Relaxed structures from a DFT study of the reaction Si-OH + HF → Si-F + H2O of one molecule with one Si-OH bond in amorphous SiO2 with one OH group to six Si (modelled as Si36O75H6)

They can include metastable forms, forms that only their symmetry keeps from distorting, and reference structures, such as a clean host or a free molecule. Many lattices were held, and may come from another functional. Learned potentials proposed many of the starting structures, and made any amorphous part.

A cell of the film after the reaction, with the volatile product taken out (1 F, 5 H, 74 O and 36 Si atoms), relaxed in r2SCAN+rVV10:
116
Lattice="11.9688 -0.2539 -0.1469 -0.2523 11.9555 0.0988 -0.1467 0.0987 11.6706" pbc="T T T"
Si 11.354 1.614 -0.037
O 1.617 4.64 0.027
O 4.075 5.602 -0.004
O 3.614 8.582 0.044
O 10.893 9.993 0.009
O 3.525 0.842 0.073
O 7.829 3.174 0.097
O 5.221 3.31 0.338
Si 8.105 4.777 0.303
O 0.97 1.625 0.379
Si 0.042 4.685 0.373
Si 5.064 9.175 0.421
O 6.67 5.484 0.56
O 4.949 10.792 0.695
Si 5.2 4.848 0.861
O 10.629 1.182 1.337
O 8.884 8.843 1.324
O 9.1 5.118 1.539
O 5.554 8.42 1.745
O 11.658 4.337 1.813
H 5.676 0.078 2.265
H 6.267 8.736 2.32
O 4.852 4.886 2.411
Si 10.911 0.199 2.593
O 5.495 0.965 2.61
Si 10.221 4.58 2.553
O 9.553 10.995 2.684
O 0.144 11.711 2.731
Si 9.151 9.437 2.809
O 2.92 0.374 2.935
O 9.603 3.249 3.243
Si 4.2 1.165 3.565
H 10.336 7.647 3.587
O 10.297 8.617 3.59
O 7.719 9.441 3.608
Si 1.451 11.456 3.64
O 3.939 2.749 3.731
O 10.584 5.627 3.759
O 1.831 9.865 3.807
Si 4.641 4.217 3.86
O 10.735 1.042 3.996
Si 10.201 2.479 4.537
O 6.1 4.131 4.54
O 3.643 5.218 4.634
O 1.084 5.666 4.929
O 4.176 9.777 4.945
O 1.364 0.07 5.019
O 4.438 0.51 5.048
Si 11.509 5.119 5.029
O 11.323 3.495 5.145
Si 2.653 9.235 5.09
Si 7.622 10.071 5.123
O 6.388 11.095 5.227
H 9.297 11.649 5.161
O 2.692 7.638 5.251
H 6.262 3.789 5.43
Si 2.558 6.038 5.469
O 8.99 10.815 5.539
O 9.113 2.2 5.709
Si 4.835 11.074 5.655
O 7.417 8.857 6.163
O 10.996 5.945 6.316
O 2.007 9.923 6.42
Si 1.085 11.25 6.534
O 11.55 10.524 6.682
O 2.732 5.565 7.023
Si 8.657 2.853 7.132
O 7.053 3.109 7.102
O 8.512 6.68 7.124
O 4.602 10.914 7.248
O 9.388 4.248 7.37
Si 9.826 5.784 7.42
Si 8.217 8.241 7.415
O 1.843 0.364 7.537
O 1.966 3.07 7.489
O 4.544 3.67 7.576
O 9.658 8.932 7.619
Si 3.043 4.227 7.887
Si 10.611 10.174 7.932
O 5.557 1.245 8.073
O 11.699 1.567 8.06
Si 5.811 2.824 8.116
Si 1.359 1.753 8.21
O 9.744 11.472 8.342
O 9.071 1.904 8.375
Si 5.144 11.653 8.567
Si 10.345 0.991 8.771
O 7.335 8.432 8.756
O 10.441 6.186 8.852
O 6.543 10.957 8.992
O 11.572 9.805 9.177
F 2.612 9.203 9.315
O 2.94 4.529 9.471
O 6.196 3.25 9.622
O 1.943 1.757 9.71
Si 7.002 9.629 9.795
O 4.174 11.562 9.866
O 2.141 6.864 10.242
O 10.599 0.909 10.37
Si 10.006 6.354 10.391
Si 2.305 8.402 10.649
O 8.309 10.062 10.644
O 8.673 5.466 10.65
Si 2.621 5.426 10.771
O 9.69 7.879 10.753
O 5.872 9.072 10.797
Si 0.072 10.203 10.855
O 1.094 11.428 11.004
Si 1.895 0.968 11.115
O 6.028 1.133 11.228
Si 6.266 2.728 11.16
O 11.051 3.28 11.248
Si 4.718 0.169 11.271
O 11.242 5.889 11.311
O 0.893 8.88 11.26
Si 9.368 9.242 11.538

A cell of the film with the gas or its products, at a minimum along the reaction's path (1 F, 7 H, 75 O and 36 Si atoms), relaxed in r2SCAN+rVV10:
119
Lattice="12.0737 -0.1073 0.0112 -0.1102 12.2191 0.2477 0.0128 0.2441 11.6212" pbc="T T T"
Si 4.077 4.444 0.233
Si 11.999 3.447 0.346
O 5.649 4.135 0.28
O 10.532 4.096 0.271
O 5.144 8.568 0.624
O 11.853 1.893 0.716
Si 11.229 7.534 0.656
O 7.671 2.53 0.832
O 2.618 9.246 0.787
Si 7.12 4.043 0.921
O 7.742 8.342 0.93
O 5.674 0.742 0.989
Si 7.271 0.978 0.959
O 10.347 8.763 1.225
O 0.802 4.312 1.494
Si 4.018 9.185 1.59
O 3.45 4.24 1.71
O 3.197 0.628 1.858
H 0.082 5.932 1.854
O 11.799 6.728 1.95
O 10.226 12.156 1.868
Si 4.682 0.016 2.044
Si 11.426 1.048 2.026
Si 8.902 8.713 1.953
O 4.526 10.653 2.042
O 7.906 0.425 2.357
O 0.648 0.37 2.545
Si 2.064 4.047 2.517
O 7.089 4.53 2.458
O 8.548 10.173 2.517
O 3.788 8.264 2.894
Si 9.051 11.651 2.854
Si 2.08 0.955 2.975
O 1.964 2.564 3.128
O 8.928 7.619 3.14
H 0.738 7.81 3.095
O 10.828 2.054 3.151
O 5.23 0.353 3.521
O 1.929 5.129 3.68
O 1.202 8.448 3.67
Si 7.277 3.934 3.95
O 6.248 2.711 4.137
O 8.788 3.402 4.116
Si 2.734 8.313 4.139
O 2.459 0.269 4.37
O 9.629 11.648 4.37
Si 10.233 2.786 4.46
Si 5.673 1.339 4.721
Si 9.483 7.621 4.662
O 10.688 6.566 4.797
O 11.218 3.994 4.894
O 6.957 5.083 5.019
O 10.019 9.106 5.009
O 3.058 9.628 5.02
O 3.004 7.015 5.073
Si 2.249 5.599 5.212
O 6.793 0.588 5.629
O 4.355 1.615 5.623
Si 9.544 10.54 5.551
O 10.114 1.763 5.713
Si 11.337 5.398 5.7
O 8.283 7.26 5.669
O 5.482 10.459 5.698
Si 3.059 0.655 5.814
O 3.209 4.559 5.972
O 0.823 5.776 5.968
O 8.017 10.507 6.053
Si 7.238 6.145 6.197
Si 3.983 10.114 6.231
Si 6.66 11.286 6.425
O 1.905 1.478 6.567
O 5.85 6.859 6.595
H 2.904 4.025 6.715
O 3.401 11.515 6.819
O 10.456 10.879 6.856
O 10.551 5.353 7.111
H 0.328 10.419 7.116
Si 10.175 1.91 7.328
O 4.179 8.932 7.315
O 7.914 5.396 7.472
O 11.726 2.137 7.752
O 9.301 3.17 7.799
Si 5.309 7.849 7.754
O 1.048 10.491 7.758
O 9.563 0.581 8.034
Si 1.2 1.851 7.961
Si 9.314 4.772 7.983
O 6.5 11.25 8.057
O 6.642 8.657 8.238
Si 9.936 11.252 8.375
O 2.032 3.131 8.515
O 1.304 0.587 8.949
O 4.585 6.94 8.865
Si 7.155 10.026 8.916
O 8.763 10.257 8.867
Si 0.719 11.253 9.151
O 2.332 5.644 9.29
O 11.178 11.1 9.383
O 9.56 5.144 9.526
F 7.148 2.471 9.584
Si 2.093 4.121 9.785
Si 3.359 6.771 9.882
H 7.521 1.693 9.975
O 2.636 8.187 10.095
O 1.504 10.552 10.351
O 0.665 3.991 10.537
O 6.735 9.989 10.497
O 6.641 7.34 10.595
O 3.298 3.718 10.805
H 7.083 6.561 10.972
Si 9.625 5.408 11.1
Si 1.795 9.153 11.075
O 7.884 0.483 11.248
O 3.844 6.206 11.334
H 7.419 11.824 11.265
O 10.256 6.867 11.361
O 0.389 8.428 11.385
Si 6.563 8.671 11.486
O 8.119 5.282 11.711

A cell of the film with the gas or its products, at a minimum along the reaction's path (1 F, 7 H, 75 O and 36 Si atoms), relaxed in r2SCAN+rVV10:
119
Lattice="12.0737 -0.1073 0.0112 -0.1102 12.2191 0.2477 0.0128 0.2441 11.6212" pbc="T T T"
O 8.098 5.149 0.118
O 5.615 4.307 0.226
Si 4.024 4.54 0.195
Si 11.963 3.479 0.323
O 10.512 4.162 0.254
O 5.126 8.581 0.578
O 11.775 1.933 0.703
O 2.633 9.37 0.73
Si 11.208 7.581 0.76
O 5.631 0.838 0.919
O 7.571 2.699 0.895
Si 7.051 4.223 0.948
O 7.7 8.341 0.899
Si 7.207 1.144 0.963
O 10.326 8.733 1.449
O 0.79 4.328 1.461
Si 4.028 9.247 1.535
O 10.284 -0.026 1.594
O 3.431 4.275 1.675
O 3.152 0.617 1.792
H 0.114 5.91 1.828
Si 4.662 0.067 1.977
Si 11.371 1.084 2.02
O 11.819 6.694 1.979
Si 8.794 8.756 1.974
O 4.578 10.705 1.982
O 7.867 0.497 2.29
O 0.604 0.4 2.498
Si 2.05 4.066 2.488
O 6.971 4.706 2.48
O 8.435 10.21 2.569
O 3.757 8.346 2.846
Si 8.983 11.686 2.816
Si 2.047 0.966 2.917
O 1.958 2.575 3.073
H 0.696 7.83 3.074
O 10.787 2.074 3.162
O 8.715 7.668 3.184
O 5.198 0.446 3.448
O 1.161 8.516 3.592
O 1.902 5.134 3.659
Si 7.22 4.028 3.933
O 8.734 3.477 3.995
O 6.198 2.794 4.095
Si 2.688 8.385 4.077
O 2.421 0.291 4.317
O 9.584 11.727 4.323
Si 10.156 2.856 4.426
Si 5.617 1.416 4.668
Si 9.348 7.683 4.67
O 11.153 4.059 4.84
O 10.547 6.615 4.784
O 2.944 7.076 5.002
O 9.936 9.16 4.975
O 2.993 9.697 4.969
O 6.949 5.118 5.068
Si 2.182 5.669 5.176
Si 9.482 10.609 5.496
O 6.72 0.662 5.591
O 4.287 1.686 5.555
O 5.413 10.533 5.641
O 9.967 1.896 5.719
Si 11.252 5.46 5.656
O 8.196 7.34 5.743
Si 3.002 0.714 5.759
O 0.736 5.874 5.891
O 3.122 4.662 6.002
O 7.95 10.592 5.976
Si 7.175 6.194 6.246
Si 3.92 10.178 6.182
Si 6.593 11.352 6.377
O 1.841 1.548 6.494
O 5.753 6.846 6.624
H 2.787 4.125 6.731
O 10.414 10.965 6.78
O 3.345 11.583 6.78
O 10.498 5.359 7.087
H 0.317 10.431 7.055
Si 10.098 1.98 7.335
O 4.104 8.983 7.252
O 7.863 5.441 7.516
O 11.667 2.205 7.698
Si 5.224 7.906 7.731
O 1.025 10.503 7.712
Si 1.141 1.909 7.896
O 9.236 3.216 7.913
O 9.514 0.627 8.013
Si 9.277 4.834 8.01
O 6.431 11.304 8.003
O 6.568 8.71 8.156
Si 9.876 11.288 8.304
O 1.986 3.177 8.47
O 8.699 10.27 8.701
O 1.25 0.632 8.864
O 4.481 7.051 8.876
Si 7.095 10.071 8.856
Si 0.674 11.294 9.081
O 2.252 5.694 9.256
O 11.133 11.138 9.296
O 9.539 5.26 9.539
Si 2.051 4.164 9.746
Si 3.241 6.85 9.864
O 2.47 8.237 10.076
O 1.428 10.632 10.322
O 6.665 9.997 10.416
O 0.636 3.992 10.514
O 6.621 7.372 10.533
O 3.285 3.794 10.751
H 7.083 6.613 10.92
Si 9.616 5.508 11.118
Si 1.728 9.254 11.084
F 7.85 0.768 11.26
O 3.714 6.293 11.325
H 8.811 11.582 11.271
O 10.264 6.951 11.401
Si 6.548 8.711 11.425
O 9.248 10.732 11.42
O 0.327 8.591 11.513
H 10.175 10.946 11.58

A cell of the film after the reaction, with the volatile product taken out (1 F, 5 H, 74 O and 36 Si atoms), relaxed in r2SCAN+rVV10:
116
Lattice="12.0737 -0.1073 0.0112 -0.1102 12.2191 0.2477 0.0128 0.2441 11.6212" pbc="T T T"
O 5.609 4.227 0.211
O 10.506 4.198 0.237
Si 4.03 4.527 0.185
Si 11.957 3.518 0.318
O 11.773 1.971 0.697
O 7.604 2.611 0.749
Si 11.179 7.628 0.667
O 5.112 8.573 0.658
O 2.598 9.329 0.749
O 5.705 0.747 0.931
Si 7.065 4.126 0.888
O 7.719 8.433 0.872
Si 7.285 1.051 0.963
O 10.305 8.848 1.261
O 0.772 4.377 1.46
O 10.322 -0.031 1.623
Si 3.981 9.237 1.579
O 3.42 4.31 1.665
O 3.212 0.706 1.805
H 0.039 6 1.826
O 11.745 6.789 1.943
Si 8.834 8.805 1.939
Si 4.686 0.066 1.997
Si 11.402 1.097 2.006
O 4.499 10.7 2.033
O 7.921 0.557 2.377
O 7.005 4.584 2.428
O 0.656 0.435 2.464
Si 2.038 4.114 2.479
O 8.474 10.261 2.52
Si 2.08 1.021 2.914
O 3.707 8.327 2.881
Si 9.025 11.721 2.862
O 1.953 2.628 3.08
O 8.835 7.706 3.129
H 0.663 7.862 3.088
O 10.814 2.07 3.166
O 5.226 0.434 3.469
O 1.899 5.191 3.646
O 1.123 8.501 3.666
Si 7.238 3.999 3.919
O 8.755 3.467 4.024
O 6.212 2.782 4.141
Si 2.658 8.377 4.126
O 2.438 0.332 4.315
Si 10.182 2.844 4.431
O 9.602 11.709 4.377
Si 9.412 7.69 4.642
Si 5.639 1.397 4.696
O 11.173 4.053 4.845
O 10.602 6.616 4.765
O 6.946 5.15 4.99
O 9.976 9.164 4.996
O 2.979 9.694 5.003
O 2.944 7.08 5.058
Si 2.193 5.662 5.183
Si 9.489 10.592 5.548
O 6.751 0.642 5.608
O 4.313 1.664 5.591
O 10.001 1.875 5.718
Si 11.275 5.454 5.657
O 8.226 7.338 5.67
O 5.41 10.535 5.652
Si 3.007 0.716 5.774
O 0.758 5.847 5.921
O 3.137 4.616 5.954
O 7.952 10.551 6.014
Si 7.189 6.21 6.18
Si 3.92 10.18 6.202
Si 6.599 11.335 6.394
O 1.845 1.542 6.516
O 5.787 6.896 6.575
H 2.818 4.097 6.704
O 3.33 11.578 6.793
O 10.382 10.926 6.865
O 10.499 5.378 7.074
H 0.245 10.464 7.109
Si 10.105 1.986 7.333
O 4.131 8.995 7.279
O 7.863 5.449 7.452
O 11.668 2.221 7.709
Si 5.261 7.912 7.722
O 0.973 10.543 7.743
Si 1.14 1.918 7.912
O 9.228 3.228 7.874
O 9.512 0.647 8.024
Si 9.267 4.843 7.975
O 6.424 11.3 8.018
O 6.601 8.713 8.182
Si 9.859 11.311 8.382
O 1.983 3.194 8.469
O 4.523 7.016 8.839
O 1.233 0.656 8.902
Si 7.071 10.087 8.903
O 8.681 10.326 8.87
Si 0.65 11.318 9.13
O 2.27 5.711 9.25
O 11.111 11.161 9.381
O 9.514 5.265 9.507
Si 2.046 4.184 9.742
Si 3.289 6.848 9.844
O 2.554 8.256 10.061
O 1.449 10.634 10.331
O 6.584 9.999 10.444
O 0.628 4.033 10.508
O 6.582 7.373 10.589
O 3.267 3.791 10.75
H 7.046 6.612 10.971
Si 9.59 5.515 11.085
Si 1.747 9.237 11.057
O 3.769 6.285 11.299
F 7.986 0.504 11.398
O 10.206 6.975 11.357
O 0.342 8.525 11.403
Si 6.503 8.722 11.461
O 8.087 5.36 11.7

A cell of the film with the gas or its products, at a minimum along the reaction's path (1 F, 7 H, 75 O and 36 Si atoms), relaxed in r2SCAN+rVV10:
119
Lattice="11.9688 -0.2539 -0.1469 -0.2523 11.9555 0.0988 -0.1467 0.0987 11.6706" pbc="T T T"
Si 11.293 1.602 -0.032
O 7.814 3.173 -0.043
O 10.856 9.985 -0.023
O 3.472 0.859 0.064
O 5.185 3.304 0.302
Si 8.069 4.751 0.302
O 0.903 1.583 0.39
Si 0.024 4.682 0.351
Si 4.96 9.164 0.388
O 6.64 5.464 0.601
O 4.867 10.785 0.656
Si 5.164 4.825 0.856
O 10.568 1.169 1.343
O 8.834 8.854 1.309
O 9.105 5.086 1.509
O 5.412 8.419 1.737
O 11.668 4.363 1.799
H 5.54 0.01 2.222
H 6.155 8.715 2.283
O 4.727 4.862 2.397
F 7.115 3.261 2.474
Si 10.223 4.569 2.529
Si 10.834 0.184 2.598
O 5.387 0.89 2.597
O 9.453 11.003 2.696
O 0.046 11.654 2.735
Si 9.073 9.437 2.801
O 2.828 0.295 2.912
O 9.66 3.224 3.225
H 6.848 3.521 3.365
Si 4.093 1.11 3.536
H 10.281 7.659 3.573
O 10.226 8.627 3.586
O 7.643 9.419 3.602
Si 1.355 11.397 3.633
O 3.811 2.701 3.683
Si 4.485 4.171 3.821
O 10.546 5.609 3.755
O 1.706 9.803 3.84
O 10.703 1.013 4.016
Si 10.188 2.464 4.544
O 5.967 4.042 4.518
O 3.573 5.182 4.664
O 1.029 5.654 4.933
O 4.056 9.776 4.95
O 1.316 0.037 5.012
O 4.336 0.502 5.038
Si 11.453 5.107 5.036
Si 2.553 9.204 5.115
Si 7.531 10.06 5.111
H 9.213 11.634 5.137
O 11.289 3.484 5.187
O 6.284 11.073 5.198
O 2.634 7.614 5.308
H 6.132 3.765 5.436
Si 2.489 6.012 5.499
O 8.884 10.821 5.542
Si 4.74 11.069 5.646
O 9.054 2.213 5.682
O 7.329 8.857 6.166
O 10.943 5.953 6.31
O 1.889 9.879 6.465
Si 0.983 11.243 6.531
O 11.435 10.54 6.643
O 2.666 5.538 7.047
Si 8.593 2.864 7.106
O 6.987 3.131 7.051
O 8.453 6.683 7.091
O 4.509 10.895 7.237
O 9.326 4.256 7.346
Si 9.764 5.791 7.407
Si 8.141 8.237 7.409
O 1.746 0.346 7.537
O 1.889 3.049 7.496
O 4.471 3.615 7.509
O 9.576 8.941 7.619
Si 2.989 4.186 7.889
Si 10.514 10.197 7.915
O 5.562 1.206 7.981
O 11.61 1.565 8.051
Si 5.75 2.793 8.063
Si 1.268 1.739 8.215
H 2.291 9.155 8.32
O 9.643 11.486 8.334
O 8.987 1.92 8.358
Si 5.087 11.637 8.542
Si 10.255 1.002 8.771
O 10.374 6.194 8.837
O 7.267 8.398 8.756
O 6.468 10.915 8.974
O 11.524 9.862 9.13
O 2.692 9.212 9.198
O 2.941 4.475 9.474
O 6.092 3.212 9.572
O 1.845 1.733 9.714
Si 6.938 9.6 9.793
O 4.114 11.627 9.835
O 2.106 6.819 10.183
O 10.517 0.919 10.368
Si 9.959 6.352 10.385
Si 2.265 8.388 10.514
O 8.257 10.046 10.62
O 8.616 5.494 10.655
O 9.665 7.881 10.746
Si 2.605 5.408 10.751
O 5.824 9.049 10.809
Si 0.033 10.182 10.817
O 1.068 11.391 11.02
Si 1.836 0.944 11.12
Si 6.225 2.72 11.119
O 0.828 8.826 11.137
O 5.989 1.125 11.222
Si 4.663 0.185 11.253
O 11.016 3.269 11.26
O 11.212 5.871 11.273
Si 9.324 9.242 11.521
O 3.375 8.681 11.646
O 1.449 4.717 11.672
O 3.908 5.697 11.651

A cell of the film with the gas or its products, at a minimum along the reaction's path (1 F, 7 H, 75 O and 36 Si atoms), relaxed in r2SCAN+rVV10:
119
Lattice="11.9688 -0.2539 -0.1469 -0.2523 11.9555 0.0988 -0.1467 0.0987 11.6706" pbc="T T T"
Si 11.327 1.517 -0.097
O 3.494 0.761 0.019
O 7.799 3.083 0.005
Si 8.078 4.684 0.197
O 0.94 1.521 0.331
O 5.201 3.212 0.309
Si 0.01 4.591 0.303
Si 4.992 9.069 0.316
O 6.643 5.4 0.444
O 4.885 10.687 0.6
Si 5.176 4.768 0.764
O 10.598 1.099 1.28
O 8.836 8.797 1.253
O 9.056 5.024 1.448
O 11.613 4.246 1.743
O 5.464 8.318 1.656
H 6.21 8.622 2.192
H 5.351 11.838 2.223
O 4.867 4.834 2.333
Si 10.868 0.129 2.548
O 5.473 0.764 2.505
Si 10.173 4.499 2.473
O 9.495 10.94 2.643
Si 9.108 9.376 2.741
O 0.088 11.612 2.697
O 2.882 0.228 2.843
O 9.548 3.181 3.188
Si 4.176 1.018 3.437
O 3.936 2.614 3.526
H 10.308 7.586 3.49
O 10.261 8.555 3.51
O 7.678 9.354 3.546
Si 1.408 11.338 3.578
Si 4.508 4.11 3.715
O 10.521 5.566 3.667
O 1.77 9.746 3.765
O 10.715 0.989 3.941
Si 10.168 2.422 4.484
O 3.473 5.045 4.478
F 5.85 4.016 4.564
O 1.019 5.658 4.835
O 4.403 0.433 4.948
Si 11.455 5.081 4.94
O 4.12 9.701 4.893
Si 2.611 9.123 5.034
O 11.287 3.456 5.066
Si 7.577 9.979 5.06
O 1.121 11.913 5.066
O 2.684 7.535 5.191
O 6.342 10.997 5.175
H 9.202 11.592 5.167
Si 2.511 5.937 5.394
O 8.94 10.721 5.49
Si 4.787 11.005 5.588
O 9.099 2.134 5.67
H 5.814 7.258 5.896
H 5.902 5.738 6.115
O 7.37 8.739 6.081
O 10.946 5.914 6.223
O 5.34 6.509 6.286
O 1.946 9.78 6.391
Si 1.041 11.141 6.478
O 11.496 10.43 6.593
O 2.638 5.421 6.929
Si 8.651 2.796 7.097
O 7.072 3.104 7.103
O 8.472 6.578 7.061
O 4.536 10.857 7.177
O 9.439 4.166 7.328
O 1.953 2.925 7.412
Si 9.812 5.715 7.356
Si 8.174 8.139 7.353
O 1.805 0.227 7.498
O 4.512 3.58 7.491
O 9.61 8.845 7.538
Si 3.006 4.107 7.806
O 5.591 1.169 7.944
Si 10.557 10.093 7.853
O 11.673 1.454 7.992
Si 5.795 2.76 8.03
Si 1.331 1.632 8.153
O 9.058 1.832 8.333
H 2.338 9.037 8.261
O 9.693 11.389 8.265
Si 5.119 11.596 8.483
Si 10.317 0.898 8.713
O 7.297 8.344 8.686
O 10.431 6.153 8.777
O 6.499 10.862 8.906
O 11.538 9.739 9.086
O 2.692 9.143 9.154
O 2.889 4.402 9.392
O 6.098 3.149 9.569
O 1.901 1.648 9.656
Si 6.965 9.544 9.72
O 4.148 11.553 9.777
O 2.09 6.744 10.127
O 10.58 0.803 10.311
Si 9.982 6.272 10.318
O 8.658 5.361 10.547
Si 2.281 8.306 10.466
O 8.283 9.98 10.555
Si 2.576 5.323 10.678
O 9.634 7.781 10.707
O 5.85 8.983 10.73
Si 0.052 10.096 10.769
O 1.07 11.321 10.959
Si 1.862 0.864 11.062
Si 6.226 2.63 11.098
O 0.861 8.755 11.118
Si 4.683 0.091 11.201
O 6.008 1.036 11.194
O 11.025 3.18 11.179
O 11.21 5.793 11.238
Si 9.332 9.163 11.464
O 1.438 4.642 11.632
O 3.889 5.594 11.575
O 3.411 8.572 11.585
O 10.726 9.984 11.599

A cell of the film after the reaction, with the volatile product taken out (1 F, 5 H, 74 O and 36 Si atoms), relaxed in r2SCAN+rVV10:
116
Lattice="11.9688 -0.2539 -0.1469 -0.2523 11.9555 0.0988 -0.1467 0.0987 11.6706" pbc="T T T"
O 3.491 0.77 -0.034
O 7.781 3.105 -0.029
O 5.18 3.234 0.246
Si 8.059 4.705 0.173
O 0.937 1.536 0.276
Si -0.005 4.6 0.253
Si 4.988 9.079 0.252
O 6.624 5.416 0.434
O 4.891 10.695 0.549
Si 5.152 4.782 0.727
O 10.592 1.113 1.222
O 8.839 8.787 1.185
O 9.044 5.04 1.421
O 5.461 8.309 1.58
O 11.594 4.236 1.69
H 5.651 -0.005 2.127
H 6.2 8.61 2.129
O 4.805 4.83 2.288
Si 10.164 4.498 2.434
Si 10.857 0.131 2.481
O 5.444 0.878 2.466
O 9.489 10.937 2.561
O 0.082 11.621 2.633
Si 9.1 9.375 2.673
O 2.875 0.238 2.793
O 9.535 3.183 3.146
Si 4.141 1.059 3.41
H 10.296 7.59 3.445
O 10.255 8.56 3.449
O 3.851 2.65 3.537
O 7.67 9.358 3.474
Si 1.396 11.349 3.52
O 10.542 5.555 3.63
Si 4.517 4.116 3.692
O 1.741 9.752 3.72
O 10.695 0.979 3.88
Si 10.154 2.409 4.434
F 5.898 3.94 4.449
O 3.601 5.126 4.527
O 1.048 5.583 4.784
O 4.086 9.712 4.843
O 4.388 0.442 4.903
Si 11.469 5.051 4.898
O 11.283 3.429 5.02
Si 2.581 9.139 4.994
Si 7.563 9.981 4.99
O 1.111 11.936 5.003
O 6.319 10.994 5.09
H 9.187 11.604 5.075
O 2.65 7.546 5.175
Si 2.506 5.942 5.366
O 8.921 10.74 5.412
Si 4.773 11.009 5.531
O 9.088 2.117 5.619
O 7.376 8.758 6.024
O 10.985 5.897 6.184
O 1.917 9.804 6.347
Si 1.022 11.175 6.418
O 11.474 10.476 6.527
O 2.668 5.463 6.914
Si 8.637 2.799 7.037
O 7.059 3.093 7.045
O 8.496 6.598 6.994
O 4.532 10.862 7.122
O 9.423 4.172 7.24
Si 9.818 5.715 7.294
Si 8.18 8.156 7.281
O 1.797 0.262 7.432
O 1.931 2.964 7.369
O 4.501 3.591 7.456
O 9.615 8.864 7.487
Si 3.002 4.124 7.778
Si 10.547 10.123 7.792
O 5.564 1.177 7.898
O 11.662 1.474 7.942
Si 5.788 2.766 7.981
Si 1.319 1.659 8.102
H 2.297 9.084 8.205
O 9.675 11.411 8.211
O 9.051 1.857 8.288
Si 5.111 11.601 8.43
O 7.295 8.348 8.617
Si 10.305 0.917 8.662
O 10.421 6.123 8.73
O 6.495 10.871 8.845
O 11.546 9.78 9.015
O 2.696 9.143 9.084
O 2.885 4.413 9.363
O 6.103 3.157 9.518
O 1.897 1.663 9.602
Si 6.958 9.548 9.653
O 4.147 11.555 9.73
O 2.08 6.757 10.074
O 10.576 0.811 10.257
Si 9.968 6.277 10.267
Si 2.272 8.322 10.402
O 8.633 5.388 10.521
O 8.271 9.985 10.495
Si 2.565 5.342 10.642
O 9.641 7.799 10.624
O 5.837 8.988 10.657
Si 0.046 10.117 10.703
O 1.067 11.335 10.906
Si 1.861 0.878 11.009
O 0.848 8.771 11.043
Si 6.215 2.648 11.051
O 11.022 3.19 11.115
Si 4.682 0.099 11.153
O 6 1.053 11.152
O 11.19 5.803 11.199
Si 9.328 9.17 11.396
Si 11.178 1.627 11.517
O 3.877 5.623 11.535
O 3.4 8.594 11.521
O 10.717 10 11.528
O 1.426 4.664 11.594
